Relaxed surfaces of NbMnGe (P-62m)

Miller indices refer to the conventional cell with roughly a = 6.5 Å, c = 3.6 Å. A slab's termination, or an adsorbate's site, needn't be the most stable one. Unless it was free, the lattice is the bulk crystal's, which may come from another functional.

A (11-21) slab (30 Ge, 30 Mn and 30 Nb atoms), relaxed in r2SCAN with the first 30 atoms held:
90
Lattice="9.8214 0 0 0 11.5323 0 0 0 25.8018" pbc="T T F"
Nb 3.591 2.358 10.852
Nb 8.502 3.408 10.852
Nb 8.502 8.124 10.852
Nb 3.591 9.174 10.852
Ge 6.249 1.927 11.073
Ge 1.338 3.839 11.073
Ge 1.338 7.693 11.073
Ge 6.249 9.605 11.073
Mn 2.457 0 12.292
Ge 9.815 0 12.283
Ge 4.904 5.766 12.283
Mn 7.368 5.766 12.292
Nb 5.294 0 12.708
Nb 0.384 5.766 12.708
Mn 7.93 1.458 12.904
Mn 3.019 4.308 12.904
Mn 3.019 7.224 12.904
Mn 7.93 10.074 12.904
Nb 0.925 2.358 13.298
Nb 5.836 3.408 13.298
Nb 5.836 8.124 13.298
Nb 0.925 9.174 13.298
Ge 3.583 1.927 13.519
Ge 8.494 3.839 13.519
Ge 8.494 7.693 13.519
Ge 3.583 9.605 13.519
Ge 7.149 0 14.729
Mn 9.613 0 14.739
Ge 2.238 5.766 14.729
Mn 4.702 5.766 14.739
Ge 5.23 0 7.174
Ge 0.32 5.766 7.174
Mn 7.632 0 7.524
Mn 2.722 5.766 7.524
Mn 3.235 1.405 7.847
Mn 8.146 4.361 7.847
Mn 8.146 7.171 7.847
Mn 3.235 10.127 7.847
Nb 0.729 0 8.109
Nb 5.64 5.766 8.109
Ge 8.818 2.014 8.422
Ge 3.907 3.752 8.422
Ge 3.907 7.781 8.422
Ge 8.818 9.518 8.422
Nb 6.161 2.261 8.489
Nb 1.25 3.505 8.489
Nb 1.25 8.027 8.489
Nb 6.161 9.271 8.489
Mn 5.176 0 9.743
Mn 0.266 5.766 9.743
Ge 2.723 0 9.886
Ge 7.634 5.766 9.886
Nb 7.957 0 10.286
Nb 3.046 5.766 10.286
Mn 0.731 1.442 10.39
Mn 5.641 4.324 10.39
Mn 5.641 7.209 10.39
Mn 0.731 10.09 10.39
Nb 2.709 0 15.198
Nb 7.62 5.766 15.198
Mn 5.222 1.422 15.432
Mn 0.311 4.344 15.432
Mn 0.311 7.188 15.432
Mn 5.222 10.11 15.432
Nb 8.074 2.366 15.716
Nb 3.163 3.4 15.716
Nb 3.163 8.132 15.716
Nb 8.074 9.167 15.716
Ge 0.94 1.92 15.875
Ge 5.851 3.846 15.875
Ge 5.851 7.686 15.875
Ge 0.94 9.612 15.875
Mn 7.056 0 17.279
Mn 2.145 5.766 17.279
Ge 4.585 0 17.482
Nb 9.786 0 17.494
Nb 4.875 5.766 17.494
Ge 9.495 5.766 17.482
Mn 2.591 1.411 17.781
Mn 7.502 4.355 17.781
Mn 7.502 7.178 17.781
Mn 2.591 10.121 17.781
Nb 5.457 2.454 17.978
Nb 0.547 3.312 17.978
Nb 0.547 8.22 17.978
Nb 5.457 9.078 17.978
Ge 8.102 1.981 18.462
Ge 3.191 3.785 18.462
Ge 3.191 7.747 18.462
Ge 8.102 9.551 18.462

A (20-21) slab (30 Ge, 30 Mn and 30 Nb atoms, net moment 0.7 μB), relaxed in r2SCAN with the first 28 atoms held:
90
Lattice="9.8214 0 0 -4.4895 12.5272 0 0 0 26.0401" pbc="T T F"
Ge 8.494 3.054 11.138
Nb 0.384 5.145 11.144
Ge 6.249 9.318 11.138
Nb -1.861 11.409 11.144
Mn 5.264 0.147 11.894
Mn 3.019 6.41 11.894
Ge 0.917 0.339 12.643
Nb 8.081 0.821 12.608
Ge -1.328 6.602 12.643
Nb 5.836 7.085 12.608
Nb 3.17 1.788 13.019
Mn 0.353 2.771 13.007
Ge 2.238 4.356 13.004
Mn 4.702 4.352 13.013
Nb 0.925 8.052 13.019
Mn -1.892 9.034 13.007
Ge -0.007 10.619 13.004
Mn 2.457 10.615 13.013
Ge 5.828 2.099 13.39
Nb 7.539 4.19 13.396
Ge 3.583 8.362 13.39
Nb 5.294 10.453 13.396
Mn 0.353 5.455 14.146
Mn -1.892 11.719 14.146
Ge 5.828 5.647 14.895
Nb 3.17 6.13 14.86
Ge 3.583 11.91 14.895
Nb 0.925 12.393 14.86
Mn -1.467 8.358 7.515
Ge 6.268 2.24 8.065
Ge 3.963 8.554 8.058
Ge 7.573 6.159 8.234
Ge -0.03 0.132 8.314
Nb 1.322 8.994 8.343
Nb 3.674 2.866 8.396
Mn 5.588 4.657 8.423
Mn 3.354 11.011 8.361
Mn 2.408 0.14 8.496
Mn 0.212 6.361 8.465
Nb 8.455 3.707 8.681
Ge 1.314 4.072 8.707
Nb 6.182 10.119 8.675
Ge -0.927 10.448 8.699
Nb 3.022 6.187 9.028
Nb 0.77 12.481 9.06
Mn 5.72 7.389 9.445
Mn 7.906 1.103 9.561
Nb 0.876 1.819 10.294
Nb -1.343 8.06 10.327
Ge 3.534 1.303 10.467
Ge 1.305 7.549 10.475
Mn 3.004 3.765 10.706
Ge 4.939 5.347 10.742
Mn 7.422 5.346 10.663
Mn 0.739 10.018 10.716
Ge 2.679 11.565 10.742
Mn 5.156 11.602 10.68
Nb 5.851 2.769 10.799
Nb 3.597 9.015 10.784
Nb 0.478 0.809 15.239
Nb -1.753 7.075 15.243
Mn 7.451 1.837 15.342
Ge -0.432 3.382 15.269
Mn 2.052 3.422 15.317
Ge -2.732 9.659 15.269
Mn -0.209 9.69 15.35
Mn 5.166 8.077 15.402
Ge 3.18 1.161 15.568
Ge 0.948 7.414 15.557
Nb 4.892 3.275 15.697
Nb 2.644 9.541 15.686
Mn 7.553 4.534 16.464
Mn 5.192 10.731 16.598
Nb 0.535 5.261 16.975
Nb -1.821 11.546 16.971
Nb 7.594 0.05 17.347
Ge 3.174 4.753 17.331
Nb 5.475 6.162 17.369
Ge 0.788 11.136 17.373
Mn 4.752 1.051 17.538
Mn 2.618 7.229 17.502
Nb 2.107 2.324 17.647
Mn -0.61 2.52 17.64
Mn -2.706 8.755 17.614
Ge 6.666 2.574 17.691
Nb 0.076 8.538 17.709
Ge 4.632 8.609 17.874
Ge 0.455 0.22 17.967
Ge -1.679 6.462 17.959
Mn 2.615 9.855 18.463

A (10-11) slab (24 Ge, 24 Mn and 24 Nb atoms), relaxed in r2SCAN with the first 28 atoms held:
72
Lattice="7.5621 0 0 1.7312 11.962 0 0 0 26.7523" pbc="T T F"
Mn 3.51 4.504 11.214
Mn 8.157 10.485 11.214
Ge 4.972 2.434 11.471
Ge 2.057 8.415 11.471
Nb 2.386 1.846 11.984
Ge 1.175 4.294 11.974
Nb 7.032 7.827 11.984
Ge 5.822 10.275 11.974
Ge 0.326 0.169 12.494
Ge 4.972 6.15 12.494
Mn 7.155 2.571 12.742
Mn 4.239 8.552 12.742
Nb 5.301 0.412 13.236
Nb 2.386 6.393 13.236
Mn 7.155 5.382 13.516
Mn 4.239 11.363 13.516
Nb 4.598 3.799 13.772
Nb 1.682 9.78 13.772
Mn 1.779 3.66 14.277
Mn 6.426 9.641 14.277
Ge 3.241 1.59 14.534
Ge 7.888 7.571 14.534
Nb 0.655 1.002 15.047
Ge 7.006 3.451 15.037
Nb 5.301 6.983 15.047
Ge 4.091 9.432 15.037
Ge 3.241 5.306 15.557
Ge 7.888 11.287 15.557
Mn 5.631 1.103 7.43
Mn 2.715 7.084 7.43
Nb 8.008 5.511 7.989
Nb 5.093 11.492 7.989
Ge 6.669 3.218 8.294
Mn 5.27 5.299 8.282
Ge 3.754 9.199 8.294
Mn 2.355 11.28 8.282
Ge 2.929 5.003 8.755
Ge 7.576 10.984 8.755
Nb 4.133 2.678 9.045
Nb 8.78 8.659 9.045
Ge 1.959 1.122 9.394
Ge 6.605 7.103 9.394
Mn 1.232 3.441 9.652
Mn 5.879 9.422 9.652
Nb 6.973 1.218 10.183
Nb 4.058 7.199 10.183
Mn 4.229 0.212 10.37
Mn 1.313 6.193 10.37
Nb 6.327 4.63 10.723
Nb 3.412 10.611 10.723
Mn 5.399 1.736 15.929
Mn 2.484 7.717 15.929
Nb 8.184 5.565 16.276
Nb 5.268 11.546 16.276
Mn 5.44 4.551 16.616
Mn 2.524 10.532 16.616
Nb 2.922 2.987 16.821
Nb 7.569 8.967 16.821
Mn 7.627 2.898 17.401
Mn 4.712 8.879 17.401
Ge 1.46 0.87 17.664
Ge 6.107 6.851 17.664
Nb 6.413 0.24 17.942
Nb 3.498 6.221 17.942
Ge 5.262 2.67 18.342
Ge 2.347 8.651 18.342
Mn 3.738 0.86 18.704
Ge 1.631 4.462 18.693
Mn 8.384 6.841 18.704
Ge 6.278 10.443 18.693
Nb 6.62 4.722 18.997
Nb 3.705 10.703 18.997

A (10-10) slab (12 Ge, 12 Mn and 12 Nb atoms, net moment 4.2 μB), relaxed in r2SCAN with the first 14 atoms held:
36
Lattice="3.6182 0 0 0 13.2806 0 0 0 26.3123" pbc="T T F"
Nb 0 0.567 11.698
Ge 0 3.31 11.698
Mn 1.809 4.983 11.698
Nb 0 7.208 11.698
Ge 0 9.95 11.698
Mn 1.809 11.624 11.698
Mn 1.809 2.494 13.156
Mn 1.809 9.134 13.156
Ge 1.809 0.008 13.625
Ge 1.809 6.648 13.625
Nb 0 4.689 14.056
Nb 0 11.329 14.056
Nb 0 1.368 15.106
Nb 0 8.009 15.106
Mn 1.809 5.916 7.326
Ge 1.809 3.353 7.792
Ge 1.809 9.897 7.912
Nb 0 8.03 8.435
Nb 0 1.553 8.544
Nb 0 4.698 9.333
Nb 0 11.244 9.342
Ge 1.809 13.218 9.676
Ge 1.809 6.618 9.789
Mn 1.809 2.464 10.226
Mn 1.809 9.089 10.294
Ge 1.809 3.35 15.481
Ge 1.809 9.978 15.481
Mn 1.809 5.864 16.083
Mn 1.809 12.508 16.086
Nb 0 4.02 17.238
Nb 0 10.614 17.26
Mn 1.809 1.82 17.495
Ge 0 6.661 17.634
Mn 1.809 8.435 17.554
Ge 0 0.063 17.697
Mn 1.809 11.838 18.942
